Relaxed point defects in LiVO3 (R-3)

Each is one defect in a periodic cell, named by the atoms that it adds and removes. Nearby atoms may have rearranged, and its site needn't be the most stable one. Unless it was free, the lattice is the bulk crystal's, which may come from another functional.

O in place of one Li atom (Li15O49V16, charge +3), loosely relaxed in r2SCAN:
80
Lattice="-4.8894 -8.4687 0 -9.7789 0 0 -4.8894 -2.8229 -9.3323" pbc="T T T"
V -11.865 -4.235 -9.14
V -14.65 -8.5 -8.998
V -9.827 -8.49 -9.03
V -7.248 -4.13 -8.991
O -8.76 -9.654 -8.331
O -16.242 -8.6 -8.32
O -14.07 -7.001 -8.304
O -9.11 -6.994 -8.334
O -6.28 -5.476 -8.273
O -8.82 -4.439 -8.321
O -11.494 -2.792 -8.265
O -13.724 -9.719 -8.229
O -11.317 -8.63 -8.22
O -11.29 -5.504 -8.2
O -6.719 -2.749 -8.209
O -13.725 -4.073 -7.948
Li -7.335 -7.022 -7.354
Li -12.296 -7.062 -7.311
Li -9.715 -2.888 -7.282
O -14.032 -3.128 -7.143
Li -16.979 -9.73 -6.851
Li -12.159 -9.947 -6.658
Li -9.815 -5.739 -6.712
Li -14.827 -5.683 -6.6
O -13.186 -2.948 -6.143
O -12.937 -5.659 -5.861
O -15.323 -9.916 -5.76
O -8.232 -8.348 -5.809
O -8.016 -5.714 -5.763
O -10.68 -4.138 -5.778
O -13.116 -8.322 -5.689
O -10.744 -7.275 -5.702
O -15.659 -7.227 -5.743
O -8.335 -2.976 -5.718
O -10.487 -9.972 -5.599
O -5.869 -4.088 -5.605
V -14.752 -8.492 -4.997
V -9.72 -8.488 -5.003
V -7.457 -4.292 -4.984
V -12.117 -4.513 -4.923
V -12.29 -7.271 -4.334
V -7.34 -7.068 -4.327
V -9.801 -2.823 -4.331
V -5.101 -2.75 -4.261
O -3.946 -4.025 -3.844
O -11.583 -5.665 -3.687
O -11.41 -2.981 -3.711
O -6.414 -8.349 -3.607
O -8.931 -7.276 -3.633
O -13.83 -7.231 -3.586
O -6.768 -5.646 -3.567
O -8.886 -4.107 -3.582
O -9.206 -1.395 -3.573
O -4.277 -1.358 -3.584
O -11.387 -8.383 -3.474
O -6.519 -2.971 -3.389
Li -9.772 -5.694 -2.657
Li -4.911 -5.612 -2.696
Li -2.447 -1.446 -2.688
Li -7.482 -1.405 -2.582
Li -9.742 -8.462 -2.052
Li -12.211 -4.248 -2.142
Li -14.687 -8.454 -1.984
Li -7.367 -4.193 -1.955
O -13.126 -5.771 -1.203
O -10.43 -4.247 -1.209
O -3.276 -2.726 -1.199
O -7.941 -8.484 -1.053
O -10.615 -6.854 -1.08
O -8.258 -5.768 -1.067
O -5.502 -4.271 -1.092
O -10.744 -1.519 -1.051
O -12.855 -8.48 -1.041
O -5.762 -6.853 -1.047
O -5.711 -1.513 -1.029
O -8.244 -2.539 -0.811
V -12.231 -6.99 -0.414
V -9.905 -2.901 -0.358
V -7.349 -7.026 -0.333
V -4.692 -2.933 -0.345

O in place of one Li atom (Li15O49V16, charge -1), loosely relaxed in r2SCAN:
80
Lattice="-4.8894 -8.4687 0 -9.7789 0 0 -4.8894 -2.8229 -9.3323" pbc="T T T"
V -12.03 -4.192 -9.077
V -14.66 -8.466 -9.007
V -9.807 -8.5 -9
V -7.345 -4.233 -9.002
O -13.695 -4.467 -8.361
O -13.761 -9.745 -8.271
O -8.783 -9.651 -8.294
O -16.242 -8.61 -8.306
O -14.019 -7.031 -8.304
O -9.114 -7.02 -8.318
O -11.222 -5.543 -8.284
O -6.368 -5.491 -8.288
O -8.892 -4.412 -8.255
O -6.83 -2.759 -8.3
O -11.341 -8.632 -8.231
O -11.545 -2.796 -8.239
O -14.373 -3.546 -7.596
Li -7.316 -7.061 -7.306
Li -12.239 -7.036 -7.301
Li -9.741 -2.81 -7.245
Li -17.295 -9.983 -6.731
Li -12.096 -9.954 -6.725
Li -9.8 -5.649 -6.706
Li -14.728 -5.442 -6.679
O -13.112 -8.299 -5.754
O -15.608 -7.176 -5.756
O -15.324 -9.903 -5.732
O -10.443 -9.914 -5.665
O -8.228 -8.312 -5.739
O -10.722 -7.197 -5.732
O -12.884 -5.651 -5.74
O -7.993 -5.678 -5.72
O -10.642 -4.066 -5.721
O -8.261 -2.942 -5.72
O -5.789 -4.107 -5.552
O -13.1 -2.928 -5.586
V -9.791 -8.484 -5.003
V -14.682 -8.448 -5.042
V -12.203 -4.235 -4.978
V -7.381 -4.239 -4.958
V -12.237 -7.054 -4.333
V -7.358 -7.061 -4.314
V -9.781 -2.795 -4.311
V -4.908 -2.838 -4.254
O -11.325 -8.321 -3.582
O -6.419 -8.337 -3.61
O -13.814 -7.215 -3.619
O -8.921 -7.223 -3.585
O -11.589 -5.623 -3.591
O -6.727 -5.645 -3.55
O -8.858 -4.087 -3.576
O -11.322 -2.98 -3.556
O -9.134 -1.363 -3.595
O -4.263 -1.37 -3.559
O -3.971 -4.098 -3.518
O -6.473 -2.968 -3.509
Li -7.353 -1.406 -2.654
Li -4.898 -5.651 -2.642
Li -9.795 -5.646 -2.621
Li -2.447 -1.406 -2.638
Li -9.785 -8.469 -2.075
Li -12.23 -4.226 -2.068
Li -14.66 -8.466 -2.037
Li -7.356 -4.235 -2.03
O -13.146 -5.779 -1.159
O -12.847 -8.475 -1.074
O -7.983 -8.5 -1.132
O -10.647 -6.894 -1.087
O -5.766 -6.897 -1.054
O -8.27 -5.789 -1.071
O -10.438 -4.277 -1.124
O -5.529 -4.282 -1.105
O -8.201 -2.689 -1.082
O -3.306 -2.659 -1.077
O -10.694 -1.531 -1.105
O -5.78 -1.544 -1.074
V -7.357 -7.093 -0.355
V -12.233 -7.003 -0.383
V -9.791 -2.839 -0.413
V -4.859 -2.899 -0.338

O in place of one Li atom (Li15O49V16, charge -3), loosely relaxed in r2SCAN:
80
Lattice="-4.8894 -8.4687 0 -9.7789 0 0 -4.8894 -2.8229 -9.3323" pbc="T T T"
V -9.801 -8.428 -9.058
V -7.357 -4.28 -9.065
V -12.16 -4.232 -9.06
V -14.66 -8.471 -9.038
O -8.793 -9.647 -8.429
O -13.967 -7.055 -8.351
O -13.722 -4.493 -8.437
O -6.784 -2.808 -8.433
O -13.769 -9.779 -8.346
O -11.326 -8.679 -8.266
O -16.235 -8.585 -8.345
O -9.124 -7.008 -8.285
O -11.271 -5.524 -8.276
O -6.361 -5.476 -8.277
O -8.916 -4.406 -8.279
O -11.619 -2.787 -8.268
Li -12.269 -7.113 -7.279
Li -7.247 -7.056 -7.293
Li -9.795 -2.756 -7.279
O -4.897 -2.799 -7.108
Li -14.629 -4.722 -6.871
Li -11.5 -10.37 -6.845
Li -17.864 -10.223 -6.828
Li -9.784 -5.645 -6.708
O -15.251 -9.932 -5.746
O -8.257 -8.36 -5.716
O -13.118 -8.23 -5.74
O -15.661 -7.238 -5.741
O -10.733 -7.166 -5.722
O -7.991 -5.706 -5.717
O -12.891 -5.617 -5.718
O -10.629 -4.059 -5.721
O -8.208 -2.973 -5.722
O -10.5 -9.87 -5.403
O -5.772 -4.143 -5.413
O -13.107 -2.924 -5.423
V -14.675 -8.469 -5.04
V -9.807 -8.4 -4.91
V -7.387 -4.285 -4.909
V -12.164 -4.249 -4.916
V -7.33 -7.111 -4.33
V -12.281 -7.031 -4.33
V -9.742 -2.79 -4.334
V -4.892 -2.823 -4.12
O -6.405 -8.387 -3.602
O -13.845 -7.195 -3.601
O -8.92 -7.222 -3.578
O -11.578 -5.601 -3.577
O -8.854 -4.109 -3.576
O -9.096 -1.352 -3.61
O -11.364 -8.257 -3.527
O -6.73 -5.707 -3.527
O -11.263 -2.967 -3.535
O -3.959 -4.108 -3.412
O -6.473 -2.991 -3.412
O -4.245 -1.375 -3.411
Li -4.903 -5.655 -2.625
Li -9.781 -5.647 -2.615
Li -7.341 -1.399 -2.629
Li -2.427 -1.416 -2.629
Li -14.663 -8.466 -2.058
Li -9.786 -8.468 -2.034
Li -12.211 -4.232 -2.04
Li -7.333 -4.241 -2.031
O -7.99 -8.504 -1.195
O -13.137 -5.765 -1.202
O -8.191 -2.675 -1.198
O -12.856 -8.48 -1.132
O -10.643 -6.894 -1.116
O -5.775 -6.899 -1.13
O -8.256 -5.782 -1.119
O -10.417 -4.269 -1.116
O -5.546 -4.258 -1.075
O -3.314 -2.679 -1.079
O -10.686 -1.562 -1.146
O -5.797 -1.537 -1.078
V -7.35 -7.096 -0.413
V -12.24 -7.019 -0.417
V -9.733 -2.82 -0.418
V -4.883 -2.828 -0.32

O in place of one Li atom (Li15O49V16, charge +2, atomic moments summing to 0.9 μB), loosely relaxed in r2SCAN:
80
Lattice="-4.8894 -8.4687 0 -9.7789 0 0 -4.8894 -2.8229 -9.3323" pbc="T T T"
V -11.902 -4.212 -9.089
V -14.66 -8.5 -8.999
V -9.811 -8.472 -9.036
V -7.255 -4.128 -8.989
O -8.763 -9.622 -8.345
O -16.242 -8.597 -8.306
O -14.071 -6.999 -8.309
O -9.111 -6.975 -8.338
O -6.313 -5.481 -8.279
O -8.833 -4.417 -8.323
O -11.48 -2.779 -8.266
O -13.731 -9.714 -8.23
O -11.323 -8.624 -8.238
O -11.272 -5.5 -8.201
O -6.723 -2.742 -8.212
O -13.671 -4.203 -7.949
Li -7.343 -7.025 -7.352
Li -12.287 -7.068 -7.327
Li -9.711 -2.877 -7.277
O -14.022 -3.206 -7.137
Li -17.032 -9.793 -6.835
Li -12.148 -9.947 -6.672
Li -9.814 -5.735 -6.716
Li -14.813 -5.667 -6.641
O -13.173 -2.979 -6.075
O -15.324 -9.911 -5.763
O -8.227 -8.347 -5.802
O -12.927 -5.683 -5.849
O -10.682 -4.137 -5.771
O -13.111 -8.321 -5.691
O -10.736 -7.276 -5.701
O -15.647 -7.214 -5.741
O -8.027 -5.717 -5.748
O -8.329 -2.973 -5.713
O -10.475 -9.973 -5.624
O -5.874 -4.117 -5.599
V -14.744 -8.488 -5.003
V -9.725 -8.509 -5.01
V -7.454 -4.29 -4.976
V -12.144 -4.497 -4.948
V -12.273 -7.252 -4.331
V -7.35 -7.07 -4.324
V -9.805 -2.822 -4.326
V -5.06 -2.788 -4.282
O -3.957 -4.067 -3.786
O -11.587 -5.655 -3.681
O -11.414 -2.972 -3.705
O -6.413 -8.35 -3.61
O -8.932 -7.282 -3.623
O -13.821 -7.234 -3.588
O -6.773 -5.65 -3.559
O -8.898 -4.104 -3.574
O -9.195 -1.394 -3.576
O -4.264 -1.381 -3.6
O -11.371 -8.384 -3.486
O -6.505 -2.98 -3.425
Li -4.904 -5.608 -2.691
Li -2.447 -1.44 -2.679
Li -9.783 -5.69 -2.646
Li -7.453 -1.411 -2.573
Li -12.224 -4.231 -2.141
Li -14.677 -8.453 -1.987
Li -9.753 -8.466 -2.039
Li -7.369 -4.181 -1.956
O -13.135 -5.753 -1.212
O -10.432 -4.227 -1.208
O -3.29 -2.699 -1.195
O -12.848 -8.461 -1.051
O -7.943 -8.472 -1.055
O -5.758 -6.851 -1.063
O -10.616 -6.838 -1.079
O -8.256 -5.761 -1.069
O -5.511 -4.254 -1.101
O -10.736 -1.506 -1.048
O -5.748 -1.515 -1.035
O -8.244 -2.549 -0.839
V -12.244 -6.974 -0.418
V -9.894 -2.887 -0.351
V -4.728 -2.904 -0.357
V -7.334 -7.014 -0.337

O in place of one Li atom (Li15O49V16, charge +4, atomic moments summing to 0.8 μB), loosely relaxed in r2SCAN:
80
Lattice="-4.8894 -8.4687 0 -9.7789 0 0 -4.8894 -2.8229 -9.3323" pbc="T T T"
V -11.87 -4.238 -9.138
V -14.653 -8.501 -8.996
V -9.829 -8.489 -9.025
V -7.236 -4.131 -8.977
O -8.749 -9.65 -8.328
O -16.234 -8.596 -8.311
O -14.064 -7 -8.302
O -9.105 -6.996 -8.342
O -6.275 -5.482 -8.26
O -8.82 -4.453 -8.333
O -11.495 -2.789 -8.273
O -13.717 -9.719 -8.23
O -11.317 -8.635 -8.21
O -11.292 -5.501 -8.197
O -6.714 -2.764 -8.179
O -13.739 -4.061 -7.984
Li -12.284 -7.059 -7.351
Li -7.331 -7.02 -7.384
Li -9.709 -2.886 -7.329
O -14.025 -3.108 -7.167
Li -16.971 -9.724 -6.863
Li -9.778 -5.715 -6.769
Li -12.174 -9.907 -6.703
Li -14.821 -5.715 -6.612
O -13.153 -2.927 -6.194
O -12.927 -5.675 -5.889
O -15.311 -9.947 -5.755
O -8.231 -8.336 -5.815
O -10.659 -4.125 -5.802
O -13.119 -8.318 -5.687
O -15.665 -7.243 -5.716
O -10.717 -7.242 -5.732
O -7.993 -5.696 -5.744
O -8.27 -2.993 -5.731
O -10.53 -9.926 -5.598
O -5.756 -4.136 -5.481
V -14.74 -8.512 -4.986
V -9.705 -8.405 -5.003
V -12.104 -4.523 -4.983
V -7.489 -4.285 -4.932
V -12.317 -7.252 -4.336
V -7.306 -7.076 -4.309
V -9.857 -2.825 -4.349
V -5.214 -2.615 -4.296
O -4.03 -4.05 -3.984
O -11.598 -5.644 -3.708
O -11.451 -3.021 -3.701
O -6.407 -8.363 -3.59
O -8.936 -7.295 -3.64
O -13.835 -7.244 -3.569
O -8.906 -4.13 -3.625
O -9.235 -1.418 -3.581
O -11.381 -8.357 -3.499
O -6.773 -5.662 -3.526
O -4.257 -1.408 -3.539
O -6.601 -2.91 -3.398
Li -9.77 -5.712 -2.639
Li -4.948 -5.661 -2.615
Li -7.511 -1.356 -2.562
Li -2.433 -1.449 -2.634
Li -12.146 -4.289 -2.081
Li -9.735 -8.46 -2.011
Li -14.7 -8.46 -1.937
Li -7.372 -4.165 -1.903
O -13.125 -5.774 -1.207
O -10.399 -4.255 -1.207
O -3.274 -2.757 -1.229
O -12.856 -8.477 -1.053
O -10.613 -6.853 -1.077
O -8.249 -5.777 -1.07
O -5.51 -4.284 -1.088
O -7.934 -8.493 -1.041
O -5.756 -6.864 -1.031
O -10.752 -1.531 -1.044
O -5.713 -1.524 -1.033
O -8.243 -2.535 -0.813
V -12.234 -6.995 -0.414
V -4.684 -2.935 -0.367
V -7.35 -7.029 -0.325
V -9.895 -2.904 -0.345

O in place of one Li atom (Li15O49V16, charge -2, atomic moments summing to 0.8 μB), loosely relaxed in r2SCAN:
80
Lattice="-4.8894 -8.4687 0 -9.7789 0 0 -4.8894 -2.8229 -9.3323" pbc="T T T"
V -14.667 -8.469 -9.049
V -9.829 -8.43 -9.047
V -7.34 -4.299 -9.048
V -12.158 -4.205 -9.048
O -13.769 -9.769 -8.354
O -8.796 -9.636 -8.437
O -16.244 -8.593 -8.357
O -13.987 -7.043 -8.358
O -13.713 -4.506 -8.434
O -6.821 -2.802 -8.435
O -11.337 -8.668 -8.252
O -9.14 -7.013 -8.283
O -11.27 -5.511 -8.281
O -8.913 -4.417 -8.282
O -11.612 -2.784 -8.251
O -6.375 -5.482 -8.249
Li -12.283 -7.096 -7.284
Li -7.262 -7.083 -7.288
Li -9.777 -2.753 -7.282
O -4.903 -2.809 -7.113
Li -14.623 -4.808 -6.855
Li -11.558 -10.312 -6.847
Li -17.832 -10.216 -6.834
Li -9.781 -5.645 -6.695
O -15.239 -9.94 -5.74
O -8.257 -8.369 -5.74
O -13.106 -8.228 -5.737
O -15.657 -7.24 -5.743
O -10.723 -7.183 -5.711
O -7.975 -5.695 -5.712
O -12.894 -5.604 -5.741
O -10.638 -4.06 -5.709
O -8.186 -2.969 -5.741
O -10.492 -9.884 -5.401
O -5.754 -4.133 -5.406
O -13.104 -2.916 -5.414
V -14.669 -8.469 -5.037
V -9.778 -8.419 -4.92
V -12.182 -4.262 -4.923
V -7.381 -4.259 -4.921
V -12.261 -7.061 -4.326
V -7.314 -7.089 -4.327
V -9.763 -2.789 -4.325
V -4.89 -2.825 -4.097
O -6.401 -8.378 -3.607
O -13.835 -7.206 -3.606
O -8.91 -7.225 -3.594
O -11.584 -5.606 -3.595
O -8.844 -4.107 -3.593
O -9.1 -1.358 -3.607
O -11.354 -8.265 -3.509
O -6.715 -5.703 -3.519
O -11.262 -2.965 -3.516
O -3.95 -4.113 -3.408
O -6.474 -2.992 -3.405
O -4.24 -1.367 -3.409
Li -4.89 -5.665 -2.632
Li -9.779 -5.647 -2.631
Li -7.348 -1.401 -2.631
Li -2.427 -1.404 -2.63
Li -14.667 -8.468 -2.051
Li -9.791 -8.462 -2.042
Li -12.21 -4.225 -2.042
Li -7.332 -4.248 -2.04
O -7.999 -8.495 -1.213
O -13.135 -5.762 -1.214
O -8.199 -2.679 -1.214
O -12.847 -8.485 -1.117
O -10.645 -6.888 -1.124
O -5.783 -6.887 -1.119
O -8.266 -5.777 -1.127
O -10.418 -4.27 -1.124
O -5.544 -4.256 -1.067
O -3.317 -2.675 -1.067
O -10.699 -1.565 -1.118
O -5.799 -1.535 -1.071
V -7.372 -7.103 -0.429
V -12.242 -7 -0.428
V -9.717 -2.833 -0.426
V -4.889 -2.822 -0.319

O in place of one V atom (Li16O49V15, charge +1, atomic moments summing to 1.7 μB), loosely relaxed in r2SCAN:
80
Lattice="-4.8894 -8.4687 0 -9.7789 0 0 -4.8894 -2.8229 -9.3323" pbc="T T T"
V -9.741 -8.442 -9.002
V -12.244 -4.231 -8.982
V -7.329 -4.212 -9.021
V -14.643 -8.482 -8.932
O -8.834 -9.73 -8.283
O -16.233 -8.61 -8.25
O -11.333 -8.613 -8.328
O -13.984 -7.028 -8.261
O -9.125 -7.016 -8.267
O -11.289 -5.502 -8.295
O -6.39 -5.494 -8.315
O -8.893 -4.4 -8.299
O -11.566 -2.78 -8.315
O -6.693 -2.768 -8.294
O -13.75 -9.767 -8.217
O -13.788 -4.381 -8.238
Li -7.313 -7.006 -7.354
Li -9.816 -2.882 -7.399
Li -12.164 -7.084 -7.304
Li -4.855 -2.806 -7.171
Li -17.095 -9.776 -6.762
Li -14.52 -5.655 -6.754
Li -12.293 -9.971 -6.749
Li -9.785 -5.659 -6.731
O -5.781 -4.17 -5.971
O -10.511 -9.814 -5.929
O -15.522 -7.208 -5.856
O -12.966 -2.94 -5.945
O -15.272 -9.884 -5.761
O -13.074 -8.303 -5.84
O -8.006 -5.801 -5.848
O -10.566 -4.07 -5.804
O -10.732 -7.14 -5.725
O -8.247 -8.352 -5.648
O -12.812 -5.637 -5.634
O -8.217 -3.018 -5.609
V -7.181 -4.438 -5.179
V -9.933 -8.565 -5.056
V -12.148 -4.069 -5.089
V -14.551 -8.31 -5.038
V -9.779 -2.588 -4.561
V -7.439 -7.183 -4.356
V -12.118 -6.924 -4.325
O -6.565 -5.661 -3.839
O -11.222 -8.372 -3.656
O -13.751 -7.217 -3.66
O -11.265 -2.996 -3.687
O -4.094 -1.629 -3.663
O -6.398 -8.341 -3.63
O -3.97 -3.895 -3.563
O -4.764 -2.8 -3.61
O -9.07 -1.373 -3.602
O -8.855 -7.218 -3.454
O -11.555 -5.62 -3.442
O -8.927 -4.068 -3.367
O -7.61 -3.816 -3.271
Li -4.94 -5.634 -2.656
Li -2.306 -1.454 -2.632
Li -9.766 -5.682 -2.459
Li -7.369 -1.263 -2.535
Li -14.665 -8.439 -2.044
Li -9.779 -8.401 -1.964
Li -12.162 -4.226 -1.973
Li -7.33 -4.229 -1.407
O -12.867 -8.475 -1.095
O -7.961 -8.509 -1.084
O -5.771 -6.881 -1.142
O -13.152 -5.766 -1.089
O -5.48 -4.247 -1.096
O -3.3 -2.646 -1.101
O -10.701 -1.524 -1.114
O -5.8 -1.547 -1.144
O -10.649 -6.874 -1.046
O -8.28 -5.804 -1.036
O -10.413 -4.243 -1.044
O -8.217 -2.59 -1.037
V -7.29 -7.072 -0.364
V -12.23 -7.046 -0.354
V -4.87 -2.782 -0.382
V -9.813 -2.792 -0.345

O in place of one V atom (Li16O49V15, charge +3), loosely relaxed in r2SCAN:
80
Lattice="-4.8894 -8.4687 0 -9.7789 0 0 -4.8894 -2.8229 -9.3323" pbc="T T T"
V -9.749 -8.431 -9.001
V -12.244 -4.204 -9.001
V -7.305 -4.22 -9.015
V -14.639 -8.486 -8.928
O -11.283 -5.514 -8.367
O -8.833 -9.718 -8.28
O -11.336 -8.579 -8.332
O -13.978 -7.017 -8.281
O -9.109 -7.013 -8.282
O -6.372 -5.487 -8.304
O -8.888 -4.406 -8.311
O -11.566 -2.785 -8.288
O -6.696 -2.757 -8.291
O -13.743 -9.757 -8.199
O -16.229 -8.613 -8.234
O -13.77 -4.383 -8.249
Li -9.794 -2.873 -7.479
Li -7.303 -7.001 -7.437
Li -12.176 -7.048 -7.34
Li -4.857 -2.792 -7.234
Li -12.301 -9.919 -6.786
Li -17.088 -9.814 -6.793
Li -14.515 -5.661 -6.806
Li -9.757 -5.704 -6.849
O -5.773 -4.179 -5.995
O -10.54 -9.823 -5.924
O -8.002 -5.817 -5.874
O -10.508 -4.115 -5.893
O -12.932 -2.979 -5.902
O -13.125 -8.276 -5.807
O -15.551 -7.13 -5.773
O -10.754 -7.145 -5.789
O -15.268 -9.885 -5.691
O -12.805 -5.664 -5.652
O -8.251 -8.414 -5.63
O -8.19 -2.965 -5.576
V -7.201 -4.418 -5.267
V -10.017 -8.532 -5.078
V -12.008 -4.134 -5.138
V -14.592 -8.271 -4.993
V -9.734 -2.57 -4.519
V -7.546 -7.26 -4.436
V -12.176 -6.909 -4.339
O -4.529 -2.819 -4.014
O -11.244 -8.357 -3.68
O -6.695 -5.461 -3.736
O -11.274 -3.039 -3.719
O -6.441 -8.272 -3.603
O -13.776 -7.205 -3.619
O -4.177 -1.637 -3.587
O -8.895 -7.202 -3.471
O -11.581 -5.587 -3.492
O -9.078 -1.395 -3.526
O -8.912 -4.256 -3.419
O -4.03 -3.815 -3.384
O -7.594 -4.144 -3.226
Li -4.969 -5.706 -2.527
Li -2.299 -1.426 -2.535
Li -7.338 -1.213 -2.499
Li -9.824 -5.695 -2.421
Li -14.647 -8.443 -1.947
Li -9.78 -8.36 -1.866
Li -12.15 -4.21 -1.918
Li -7.323 -4.228 -1.165
O -5.768 -1.535 -1.194
O -12.843 -8.47 -1.073
O -7.96 -8.508 -1.097
O -5.772 -6.879 -1.128
O -13.145 -5.768 -1.106
O -10.404 -4.235 -1.061
O -5.447 -4.243 -1.129
O -8.218 -2.58 -1.09
O -3.263 -2.633 -1.083
O -10.696 -1.515 -1.097
O -10.65 -6.854 -1.025
O -8.293 -5.822 -1.026
V -7.296 -7.087 -0.361
V -9.79 -2.799 -0.362
V -4.85 -2.757 -0.403
V -12.235 -7.018 -0.333

O in place of one V atom (Li16O49V15, charge -1), loosely relaxed in r2SCAN:
80
Lattice="-4.8894 -8.4687 0 -9.7789 0 0 -4.8894 -2.8229 -9.3323" pbc="T T T"
V -14.667 -8.468 -8.969
V -9.781 -8.461 -8.988
V -12.216 -4.235 -8.989
V -7.338 -4.239 -8.988
O -13.752 -9.757 -8.257
O -8.849 -9.743 -8.286
O -16.242 -8.615 -8.261
O -11.357 -8.62 -8.3
O -14.008 -7.033 -8.259
O -9.141 -7.032 -8.251
O -6.411 -5.523 -8.297
O -13.793 -4.401 -8.287
O -8.897 -4.401 -8.251
O -11.567 -2.792 -8.3
O -6.693 -2.792 -8.288
O -11.295 -5.502 -8.249
Li -12.185 -7.064 -7.236
Li -7.344 -7.022 -7.237
Li -9.801 -2.85 -7.238
Li -4.889 -2.82 -7.118
Li -12.326 -9.9 -6.709
Li -17.082 -9.778 -6.711
Li -14.596 -5.721 -6.709
Li -9.777 -5.644 -6.624
O -10.521 -9.765 -5.959
O -5.84 -4.226 -5.96
O -12.976 -2.941 -5.959
O -15.276 -9.906 -5.78
O -13.118 -8.273 -5.778
O -15.612 -7.222 -5.779
O -8.266 -8.324 -5.672
O -10.742 -7.111 -5.702
O -8.025 -5.745 -5.696
O -12.854 -5.614 -5.672
O -10.566 -4.075 -5.7
O -8.215 -2.996 -5.675
V -14.668 -8.469 -5.054
V -9.922 -8.534 -5.056
V -7.204 -4.322 -5.052
V -12.209 -4.075 -5.054
V -7.421 -7.124 -4.309
V -12.24 -6.945 -4.308
V -9.676 -2.865 -4.31
O -4.888 -2.824 -4.042
O -6.42 -8.366 -3.612
O -11.317 -8.32 -3.646
O -13.813 -7.19 -3.612
O -6.691 -5.642 -3.645
O -4.013 -3.913 -3.572
O -11.327 -2.973 -3.648
O -6.273 -3.039 -3.573
O -4.383 -1.523 -3.575
O -9.1 -1.378 -3.616
O -8.897 -7.313 -3.466
O -11.655 -5.578 -3.466
O -8.779 -4.049 -3.464
Li -4.933 -5.62 -2.679
Li -2.443 -1.46 -2.68
Li -7.291 -1.387 -2.68
Li -9.776 -5.647 -2.596
Li -14.67 -8.467 -2.104
Li -9.835 -8.442 -2.005
Li -7.329 -4.292 -2.002
Li -12.173 -4.2 -2.004
O -12.866 -8.485 -1.101
O -7.982 -8.514 -1.08
O -10.664 -6.881 -1.064
O -5.775 -6.898 -1.101
O -13.163 -5.767 -1.082
O -8.268 -5.796 -1.066
O -10.406 -4.26 -1.063
O -5.533 -4.258 -1.06
O -8.192 -2.655 -1.08
O -3.323 -2.662 -1.06
O -10.696 -1.552 -1.103
O -5.813 -1.547 -1.064
V -12.245 -7.053 -0.363
V -7.327 -7.077 -0.363
V -9.765 -2.805 -0.363
V -4.89 -2.822 -0.336

O in place of one V atom (Li16O49V15, charge -3), loosely relaxed in r2SCAN:
80
Lattice="-4.8894 -8.4687 0 -9.7789 0 0 -4.8894 -2.8229 -9.3323" pbc="T T T"
V -14.653 -8.465 -8.967
V -9.761 -8.464 -9.003
V -12.222 -4.254 -9.012
V -7.359 -4.228 -8.984
O -13.747 -9.753 -8.251
O -8.844 -9.75 -8.296
O -16.241 -8.62 -8.286
O -11.34 -8.612 -8.3
O -9.123 -7.036 -8.278
O -11.299 -5.524 -8.286
O -6.411 -5.506 -8.294
O -13.793 -4.405 -8.29
O -8.911 -4.403 -8.262
O -11.563 -2.808 -8.323
O -6.696 -2.786 -8.275
O -14.005 -7.041 -8.246
Li -12.168 -7.082 -7.161
Li -7.327 -6.991 -7.178
Li -9.817 -2.879 -7.2
Li -4.921 -2.829 -7.081
Li -17.111 -9.798 -6.733
Li -12.343 -9.945 -6.623
Li -14.616 -5.659 -6.648
Li -9.724 -5.643 -6.464
O -13.039 -2.95 -6.012
O -15.323 -9.861 -5.875
O -10.497 -9.823 -5.917
O -5.795 -4.138 -5.891
O -15.566 -7.175 -5.804
O -8.336 -3.054 -5.763
O -13.097 -8.316 -5.742
O -8.245 -8.344 -5.741
O -10.702 -7.171 -5.673
O -12.862 -5.644 -5.67
O -10.636 -4.078 -5.73
O -7.974 -5.77 -5.631
V -14.706 -8.492 -5.07
V -12.305 -4.071 -5.065
V -9.817 -8.615 -5.036
V -7.132 -4.128 -4.908
V -9.714 -2.95 -4.358
V -12.174 -7.026 -4.293
V -7.392 -6.977 -4.345
O -6.359 -8.318 -3.684
O -11.368 -2.924 -3.72
O -9.153 -1.429 -3.662
O -11.26 -8.393 -3.606
O -13.756 -7.206 -3.591
O -6.621 -5.615 -3.571
O -6.864 -3.083 -3.609
O -4.051 -1.394 -3.572
O -8.84 -7.273 -3.483
O -11.584 -5.658 -3.472
O -9.055 -4.219 -3.481
O -3.774 -3.923 -3.529
O -4.672 -2.728 -3.528
Li -7.352 -1.455 -2.764
Li -2.297 -1.372 -2.772
Li -4.817 -5.534 -2.748
Li -9.803 -5.763 -2.606
Li -14.653 -8.433 -2.191
Li -9.733 -8.546 -2.127
Li -12.148 -4.168 -2.117
Li -7.384 -4.234 -2.108
O -12.873 -8.497 -1.107
O -7.972 -8.504 -1.054
O -10.642 -6.918 -1.075
O -5.763 -6.913 -1.087
O -13.139 -5.778 -1.089
O -8.263 -5.785 -1.051
O -5.521 -4.275 -1.095
O -8.213 -2.668 -1.066
O -5.815 -1.556 -1.092
O -10.693 -1.536 -1.111
O -10.43 -4.254 -1.044
O -3.304 -2.66 -1.048
V -12.219 -7.069 -0.38
V -9.793 -2.798 -0.356
V -4.889 -2.833 -0.378
V -7.312 -7.063 -0.347
